Relaxed structures from a DFT study of the gas-phase oxidative addition MoI4 + SiH4 → MoH(SiH3)I4

They can include metastable forms and fragments. Learned potentials proposed many of the starting structures.

A free molecule (4 H, 4 I, 1 Mo and 1 Si atoms, singlet), relaxed in ωB97X-D3(BJ):
10
pbc="F F F"
Mo -0.321 0.575 0.883
H 0.398 0.448 2.348
I -1.237 -1.732 1.399
I 2.29 0.55 0.774
I -0.16 2.279 -1.126
I -2.347 1.843 1.84
Si 0.31 -0.761 -1.225
H 1.269 -0.175 -2.184
H -1.02 -0.927 -1.87
H 0.818 -2.099 -0.839
